Relaxed structures from a DFT study of Si2H6 adsorbed on Mo(110) precovered with 6.2 Br per nm²

They can include metastable forms and reference structures, such as a clean host or a free molecule. Learned potentials proposed many of the starting structures, and made any amorphous part.

A slab (Br7H6Mo64Si2), relaxed in rev-vdW-DF2 with the first 32 atoms held:
79
Lattice="10.9074 0 0 -3.6358 10.2836 0 0 0 27.5" pbc="T T F"
Mo 0 0 6
Mo 2.727 0 6
Mo 5.454 0 6
Mo 8.181 0 6
Mo -0.909 2.571 6
Mo 1.818 2.571 6
Mo 4.545 2.571 6
Mo 7.272 2.571 6
Mo -1.818 5.142 6
Mo 0.909 5.142 6
Mo 3.636 5.142 6
Mo 6.363 5.142 6
Mo -2.727 7.713 6
Mo 0 7.713 6
Mo 2.727 7.713 6
Mo 5.454 7.713 6
Mo 0.909 1.285 8.226
Mo 3.636 1.285 8.226
Mo 6.363 1.285 8.226
Mo 9.089 1.285 8.226
Mo 0 3.856 8.226
Mo 2.727 3.856 8.226
Mo 5.454 3.856 8.226
Mo 8.181 3.856 8.226
Mo -0.909 6.427 8.226
Mo 1.818 6.427 8.226
Mo 4.545 6.427 8.226
Mo 7.272 6.427 8.226
Mo -1.818 8.998 8.226
Mo 0.909 8.998 8.226
Mo 3.636 8.998 8.226
Mo 6.363 8.998 8.226
Mo 8.16 0.023 10.411
Mo 7.268 2.564 10.436
Mo -0.008 7.721 10.439
Mo 2.736 7.713 10.43
Mo -0.903 10.27 10.44
Mo 1.786 10.275 10.445
Mo 10.906 0 10.46
Mo 1.827 2.58 10.481
Mo 4.535 2.581 10.463
Mo 9.981 2.571 10.494
Mo 0.914 5.142 10.461
Mo 3.637 5.137 10.474
Mo 6.376 5.147 10.465
Mo 9.081 5.141 10.474
Mo 5.471 7.712 10.468
Mo 8.175 7.702 10.493
Mo 6.409 1.292 12.548
Mo 0.981 1.256 12.565
Mo 5.412 3.876 12.626
Mo -0.913 6.402 12.584
Mo 1.759 6.452 12.586
Mo 0.929 8.938 12.611
Mo 3.627 8.958 12.624
Mo 6.261 9.101 12.566
Mo 3.592 1.33 12.71
Mo 9.118 1.266 12.732
Mo 0.022 3.823 12.669
Mo 2.731 3.881 12.693
Mo 8.085 3.867 12.672
Mo 4.591 6.412 12.66
Mo -1.804 9.01 12.693
Mo 7.274 6.456 12.766
H 2.363 9.917 13.626
H 4.48 6.297 14.579
Br 7.46 8.451 14.729
Br -0.056 1.889 14.816
Br 7.537 2.053 14.771
Br 4.146 3.007 14.802
Br 1.431 5.022 14.758
Br 8.744 5.404 14.763
Br -0.215 9.807 14.769
Si 3.977 7.824 14.875
H 5.103 8.195 15.809
H 0.958 7.497 16.331
Si 2.401 7.733 16.631
H 2.52 9.089 17.262
H 2.84 6.723 17.648

A slab (Br7H6Mo64Si2), relaxed in rev-vdW-DF2 with the first 32 atoms held:
79
Lattice="10.9074 0 0 -3.6358 10.2836 0 0 0 27.5" pbc="T T F"
Mo 0 0 6
Mo 2.727 0 6
Mo 5.454 0 6
Mo 8.181 0 6
Mo -0.909 2.571 6
Mo 1.818 2.571 6
Mo 4.545 2.571 6
Mo 7.272 2.571 6
Mo -1.818 5.142 6
Mo 0.909 5.142 6
Mo 3.636 5.142 6
Mo 6.363 5.142 6
Mo -2.727 7.713 6
Mo 0 7.713 6
Mo 2.727 7.713 6
Mo 5.454 7.713 6
Mo 0.909 1.285 8.226
Mo 3.636 1.285 8.226
Mo 6.363 1.285 8.226
Mo 9.089 1.285 8.226
Mo 0 3.856 8.226
Mo 2.727 3.856 8.226
Mo 5.454 3.856 8.226
Mo 8.181 3.856 8.226
Mo -0.909 6.427 8.226
Mo 1.818 6.427 8.226
Mo 4.545 6.427 8.226
Mo 7.272 6.427 8.226
Mo -1.818 8.998 8.226
Mo 0.909 8.998 8.226
Mo 3.636 8.998 8.226
Mo 6.363 8.998 8.226
Mo 10.881 0.021 10.439
Mo 7.27 2.572 10.425
Mo -1.799 5.148 10.45
Mo 1.811 10.25 10.407
Mo 1.809 2.566 10.46
Mo 4.518 2.583 10.483
Mo 9.989 2.557 10.462
Mo 0.926 5.148 10.453
Mo 3.639 5.144 10.476
Mo 6.359 5.144 10.483
Mo 0.002 7.706 10.501
Mo 2.732 7.728 10.455
Mo 5.451 7.719 10.45
Mo 8.173 7.708 10.48
Mo -0.901 10.277 10.464
Mo 4.573 10.281 10.46
Mo 6.336 1.27 12.539
Mo -1.892 9.061 12.526
Mo 3.71 1.205 12.599
Mo 0.083 3.896 12.554
Mo 1.81 6.374 12.576
Mo 4.518 6.429 12.65
Mo 7.312 6.44 12.59
Mo 3.635 8.955 12.596
Mo 0.906 1.25 12.695
Mo 9.005 1.294 12.673
Mo 2.729 3.801 12.72
Mo 5.49 3.809 12.669
Mo 8.16 3.872 12.702
Mo 6.342 9.01 12.733
Mo -0.886 6.476 12.785
Mo 0.912 9.011 12.768
H 9.637 2.986 13.538
H 8.568 5.52 13.704
Si 7.01 2.5 14.524
H 8.043 3.805 14.561
Br 10.189 0.503 14.834
Br 2.518 1.867 14.795
Br 4.238 4.772 14.775
Br 0.562 5.291 14.775
Br 6.355 7.365 14.831
Br -0.898 8.388 14.784
Br 2.568 8.878 14.941
Si 6.801 2.329 16.855
H 5.54 1.592 17.163
H 7.964 1.578 17.416
H 6.75 3.689 17.474

A slab (Br7H6Mo64Si2), relaxed in rev-vdW-DF2 with the first 32 atoms held:
79
Lattice="10.9074 0 0 -3.6358 10.2836 0 0 0 27.5" pbc="T T F"
Mo 0 0 6
Mo 2.727 0 6
Mo 5.454 0 6
Mo 8.181 0 6
Mo -0.909 2.571 6
Mo 1.818 2.571 6
Mo 4.545 2.571 6
Mo 7.272 2.571 6
Mo -1.818 5.142 6
Mo 0.909 5.142 6
Mo 3.636 5.142 6
Mo 6.363 5.142 6
Mo -2.727 7.713 6
Mo 0 7.713 6
Mo 2.727 7.713 6
Mo 5.454 7.713 6
Mo 0.909 1.285 8.226
Mo 3.636 1.285 8.226
Mo 6.363 1.285 8.226
Mo 9.089 1.285 8.226
Mo 0 3.856 8.226
Mo 2.727 3.856 8.226
Mo 5.454 3.856 8.226
Mo 8.181 3.856 8.226
Mo -0.909 6.427 8.226
Mo 1.818 6.427 8.226
Mo 4.545 6.427 8.226
Mo 7.272 6.427 8.226
Mo -1.818 8.998 8.226
Mo 0.909 8.998 8.226
Mo 3.636 8.998 8.226
Mo 6.363 8.998 8.226
Mo 8.213 0.004 10.437
Mo 7.252 2.548 10.393
Mo -1.805 5.136 10.432
Mo 2.738 7.724 10.442
Mo -3.635 10.28 10.448
Mo 5.456 0.003 10.468
Mo -0.893 2.564 10.489
Mo 1.802 2.577 10.459
Mo 4.519 2.575 10.457
Mo 0.902 5.126 10.467
Mo 3.628 5.146 10.469
Mo 6.329 5.166 10.507
Mo -2.723 7.71 10.483
Mo 0.025 7.734 10.459
Mo 5.466 7.7 10.473
Mo -0.889 10.275 10.489
Mo 3.638 8.96 12.523
Mo 6.341 1.206 12.603
Mo 3.575 1.318 12.572
Mo 9.024 1.262 12.598
Mo 5.442 3.831 12.575
Mo 8.12 3.775 12.617
Mo 7.4 6.405 12.629
Mo 1.918 6.469 12.557
Mo -1.851 9.085 12.577
Mo 0.929 1.292 12.707
Mo 2.742 3.834 12.7
Mo -0.042 3.936 12.684
Mo -0.841 6.527 12.697
Mo 6.375 8.984 12.699
Mo 4.545 6.462 12.847
Mo 0.96 9.015 12.998
H 7.799 2.117 13.712
H 0.562 5.652 13.659
H 6.818 3.973 13.881
Si 9.089 4.991 14.43
Br 10.1 0.395 14.796
Br 4.88 0.771 14.789
Br 1.204 3.048 14.822
Br 4.288 4.508 14.821
Br 6.304 7.267 14.816
Br 2.71 7.809 14.778
Br -0.841 8.232 14.82
Si -1.636 5.109 16.762
H -0.248 5.535 17.122
H 9.003 3.76 17.345
H 8.299 6.093 17.325

A slab (Br7H6Mo64Si2), relaxed in rev-vdW-DF2 with the first 32 atoms held:
79
Lattice="10.9074 0 0 -3.6358 10.2836 0 0 0 27.5" pbc="T T F"
Mo 0 0 6
Mo 2.727 0 6
Mo 5.454 0 6
Mo 8.181 0 6
Mo -0.909 2.571 6
Mo 1.818 2.571 6
Mo 4.545 2.571 6
Mo 7.272 2.571 6
Mo -1.818 5.142 6
Mo 0.909 5.142 6
Mo 3.636 5.142 6
Mo 6.363 5.142 6
Mo -2.727 7.713 6
Mo 0 7.713 6
Mo 2.727 7.713 6
Mo 5.454 7.713 6
Mo 0.909 1.285 8.226
Mo 3.636 1.285 8.226
Mo 6.363 1.285 8.226
Mo 9.089 1.285 8.226
Mo 0 3.856 8.226
Mo 2.727 3.856 8.226
Mo 5.454 3.856 8.226
Mo 8.181 3.856 8.226
Mo -0.909 6.427 8.226
Mo 1.818 6.427 8.226
Mo 4.545 6.427 8.226
Mo 7.272 6.427 8.226
Mo -1.818 8.998 8.226
Mo 0.909 8.998 8.226
Mo 3.636 8.998 8.226
Mo 6.363 8.998 8.226
Mo 1.842 2.563 10.425
Mo 7.255 2.582 10.42
Mo -0.021 7.721 10.445
Mo 5.471 7.706 10.45
Mo -0.911 10.265 10.436
Mo 0.004 0.01 10.454
Mo 5.457 0.005 10.478
Mo 8.183 0.004 10.487
Mo -0.907 2.572 10.484
Mo 4.544 2.573 10.456
Mo 0.911 5.136 10.49
Mo 3.633 5.135 10.496
Mo 9.087 5.132 10.458
Mo 6.361 5.153 10.451
Mo 2.727 7.713 10.471
Mo 8.178 7.711 10.47
Mo 3.554 1.327 12.551
Mo 8.983 1.343 12.573
Mo 0.122 3.799 12.575
Mo 5.551 3.785 12.573
Mo 7.286 6.41 12.565
Mo 1.758 6.501 12.565
Mo 3.689 8.938 12.577
Mo -1.828 9.011 12.557
Mo 6.371 1.248 12.707
Mo 0.93 1.254 12.651
Mo 8.156 3.888 12.662
Mo -0.923 6.424 12.73
Mo 4.529 6.445 12.734
Mo 0.917 8.999 12.729
Mo 6.37 9.004 12.726
Mo 2.735 3.885 12.765
Br 10.299 0.611 14.74
Br 4.35 2.647 14.717
Br -1.176 4.541 14.741
Br 2.8 5.749 14.802
Br 6.209 7.221 14.784
Br -0.759 8.229 14.793
Br 2.611 9.774 14.793
H 7.538 2.341 15.802
H 5.402 4.96 17.152
Si 7.428 2.5 17.284
H 7.711 5.677 17.369
H 6.455 1.489 17.801
Si 6.707 4.665 17.819
H 8.765 2.231 17.896
H 6.525 4.802 19.295

A slab (Br7H6Mo64Si2), relaxed in rev-vdW-DF2 with the first 32 atoms held:
79
Lattice="10.9074 0 0 -3.6358 10.2836 0 0 0 27.5" pbc="T T F"
Mo 0 0 6
Mo 2.727 0 6
Mo 5.454 0 6
Mo 8.181 0 6
Mo -0.909 2.571 6
Mo 1.818 2.571 6
Mo 4.545 2.571 6
Mo 7.272 2.571 6
Mo -1.818 5.142 6
Mo 0.909 5.142 6
Mo 3.636 5.142 6
Mo 6.363 5.142 6
Mo -2.727 7.713 6
Mo 0 7.713 6
Mo 2.727 7.713 6
Mo 5.454 7.713 6
Mo 0.909 1.285 8.226
Mo 3.636 1.285 8.226
Mo 6.363 1.285 8.226
Mo 9.089 1.285 8.226
Mo 0 3.856 8.226
Mo 2.727 3.856 8.226
Mo 5.454 3.856 8.226
Mo 8.181 3.856 8.226
Mo -0.909 6.427 8.226
Mo 1.818 6.427 8.226
Mo 4.545 6.427 8.226
Mo 7.272 6.427 8.226
Mo -1.818 8.998 8.226
Mo 0.909 8.998 8.226
Mo 3.636 8.998 8.226
Mo 6.363 8.998 8.226
Mo 1.835 2.558 10.422
Mo 7.248 2.578 10.426
Mo 6.364 5.161 10.437
Mo 5.476 7.706 10.447
Mo 0.004 0.01 10.457
Mo 5.456 0.008 10.5
Mo 8.179 0.005 10.489
Mo 4.545 2.568 10.459
Mo 9.997 2.57 10.482
Mo 0.907 5.138 10.487
Mo 3.632 5.138 10.476
Mo 9.085 5.132 10.452
Mo -2.723 7.715 10.472
Mo -0.017 7.72 10.45
Mo 2.727 7.713 10.472
Mo -0.907 10.272 10.454
Mo 5.528 3.821 12.55
Mo 8.973 1.341 12.575
Mo 3.541 1.363 12.584
Mo 0.104 3.802 12.571
Mo 8.161 3.888 12.648
Mo 7.283 6.412 12.559
Mo 1.768 6.488 12.574
Mo 3.694 8.928 12.565
Mo -1.836 9.015 12.57
Mo 0.935 1.256 12.66
Mo 2.715 3.897 12.701
Mo -0.917 6.42 12.723
Mo 4.535 6.426 12.73
Mo 0.925 8.985 12.736
Mo 6.378 9.002 12.731
Mo 6.361 1.261 12.765
Br 10.278 0.62 14.742
Br 4.795 2.493 14.719
Br -1.213 4.529 14.736
Br 2.844 5.639 14.79
Br 6.21 7.204 14.793
Br -0.749 8.183 14.78
Br 2.654 9.667 14.805
H 2.438 0.534 16.006
H 0.933 3.69 16.914
H 3.299 3.812 17.445
Si 2.232 0.823 17.456
Si 2.01 3.132 17.788
H 1.014 0.088 17.914
H 3.414 0.306 18.213
H 1.673 3.437 19.21

A slab (Br7H6Mo64Si2), relaxed in rev-vdW-DF2 with the first 32 atoms held:
79
Lattice="10.9074 0 0 -3.6358 10.2836 0 0 0 27.5" pbc="T T F"
Mo 0 0 6
Mo 2.727 0 6
Mo 5.454 0 6
Mo 8.181 0 6
Mo -0.909 2.571 6
Mo 1.818 2.571 6
Mo 4.545 2.571 6
Mo 7.272 2.571 6
Mo -1.818 5.142 6
Mo 0.909 5.142 6
Mo 3.636 5.142 6
Mo 6.363 5.142 6
Mo -2.727 7.713 6
Mo 0 7.713 6
Mo 2.727 7.713 6
Mo 5.454 7.713 6
Mo 0.909 1.285 8.226
Mo 3.636 1.285 8.226
Mo 6.363 1.285 8.226
Mo 9.089 1.285 8.226
Mo 0 3.856 8.226
Mo 2.727 3.856 8.226
Mo 5.454 3.856 8.226
Mo 8.181 3.856 8.226
Mo -0.909 6.427 8.226
Mo 1.818 6.427 8.226
Mo 4.545 6.427 8.226
Mo 7.272 6.427 8.226
Mo -1.818 8.998 8.226
Mo 0.909 8.998 8.226
Mo 3.636 8.998 8.226
Mo 6.363 8.998 8.226
Mo 1.834 2.561 10.418
Mo 7.248 2.576 10.428
Mo 6.367 5.16 10.437
Mo 5.475 7.705 10.448
Mo 0.005 0.01 10.457
Mo 5.459 0.007 10.499
Mo 8.178 0.007 10.492
Mo 4.547 2.568 10.456
Mo 9.996 2.57 10.484
Mo 0.907 5.138 10.489
Mo 3.632 5.139 10.476
Mo 9.085 5.132 10.456
Mo -2.723 7.714 10.472
Mo -0.016 7.72 10.453
Mo 2.727 7.712 10.47
Mo -0.909 10.274 10.451
Mo 5.533 3.822 12.548
Mo 8.971 1.342 12.577
Mo 3.54 1.353 12.568
Mo 0.107 3.8 12.572
Mo 7.286 6.412 12.559
Mo 1.769 6.484 12.58
Mo 3.693 8.927 12.564
Mo -1.836 9.015 12.567
Mo 0.931 1.257 12.66
Mo 2.716 3.89 12.706
Mo 8.16 3.885 12.652
Mo -0.918 6.425 12.73
Mo 4.534 6.422 12.728
Mo 0.923 8.975 12.733
Mo 6.378 8.998 12.731
Mo 6.35 1.255 12.769
Br 10.286 0.608 14.741
Br 4.749 2.483 14.708
Br -1.202 4.536 14.741
Br 2.835 5.625 14.803
Br 6.206 7.194 14.792
Br -0.756 8.232 14.797
Br 2.664 9.684 14.803
H 5.754 4.207 17.465
H 4.07 0.948 17.782
H 6.382 0.746 18.468
Si 5.072 1.387 18.801
Si 5.286 3.722 18.801
H 3.973 4.368 19.104
H 6.277 4.153 19.832
H 4.63 0.906 20.143
